Relaxed structures: GaP/Al0.4375Ga0.5625As0.3125P0.6875 on GaP(001)

Each layer is strained to the substrate's lattice, and an alloy is one quasirandom cell.

A superlattice of the two layers (Al9As6Ga39P42), relaxed in r2SCAN:
96
Lattice="7.6863 0 0 0 7.6863 0 0 0 33.0579" pbc="T T T"
Ga 0.004 3.839 0.647
Ga 0.014 0.003 0.66
Ga 3.84 3.843 0.659
Ga 3.83 7.685 0.67
P 1.92 0 2.038
P 5.768 0.001 2.014
P 1.919 3.842 2.021
P 5.768 3.841 2.013
Ga 1.921 1.925 3.39
Ga 5.766 1.921 3.382
Ga 1.92 5.761 3.389
Ga 5.767 5.764 3.379
P 3.845 1.923 4.747
P 7.685 1.923 4.749
P 3.846 5.763 4.745
P 7.684 5.763 4.748
Ga 0 0 6.11
Ga 3.844 0 6.109
Ga 3.845 3.844 6.11
Ga 7.685 3.843 6.112
P 1.922 0 7.473
P 5.765 0 7.473
P 1.922 3.844 7.473
P 5.765 3.844 7.473
Ga 1.922 1.922 8.837
Ga 5.765 1.923 8.836
Ga 1.922 5.765 8.838
Ga 5.765 5.764 8.836
P 3.845 1.923 10.199
P 7.685 1.924 10.199
P 3.845 5.764 10.199
P 7.685 5.764 10.2
Ga 3.848 0 11.559
Ga 7.682 0.001 11.559
Ga -0.001 3.844 11.566
Ga 3.844 3.844 11.564
P 1.922 0.002 12.91
P 5.765 0.001 12.931
P 1.924 3.844 12.926
P 5.763 3.844 12.932
Ga 1.923 1.914 14.281
Ga 5.763 1.924 14.299
Ga 1.921 5.775 14.278
Ga 5.767 5.765 14.297
P 0.01 1.914 15.652
P 3.833 1.915 15.656
P 0.012 5.775 15.653
P 3.833 5.775 15.654
Al 0.007 0.001 17.034
Ga 3.835 0 17.038
Ga 0.043 3.845 16.998
Ga 3.801 3.848 17
P 1.919 0.002 18.416
P 5.767 0.005 18.394
P 1.921 3.843 18.411
As 5.766 3.837 18.408
Ga 1.92 1.925 19.791
Al 5.767 1.872 19.817
Ga 1.922 5.763 19.784
Ga 5.764 5.812 19.801
P 0.002 1.907 21.182
P 3.841 1.907 21.166
P 0 5.783 21.16
P 3.843 5.781 21.158
Ga 3.88 3.849 22.501
Ga 7.649 3.859 22.516
Al 0.006 7.676 22.567
Al 3.836 7.685 22.553
As 1.93 3.849 23.935
P 5.755 3.853 23.923
P 1.929 7.672 23.932
P 5.757 7.676 23.929
Al 1.921 1.868 25.326
Al 5.762 1.923 25.286
Al 5.72 5.763 25.323
Ga 1.963 5.809 25.365
As 3.848 1.908 26.767
As 7.678 1.9 26.768
P 3.848 5.78 26.766
As 7.676 5.784 26.763
Ga 0.043 3.847 28.198
Ga 3.8 3.888 28.163
Ga 3.851 7.643 28.214
Al 7.679 7.682 28.256
As 5.754 3.846 29.593
P 1.931 3.852 29.589
P 1.932 7.677 29.593
P 5.755 7.675 29.611
Ga 1.937 1.921 30.956
Al 5.754 1.879 31.004
Ga 1.925 5.765 30.974
Ga 5.763 5.798 31.018
P 0.013 1.915 32.334
P 3.833 1.916 32.358
P 0.012 5.77 32.354
P 3.832 5.769 32.361
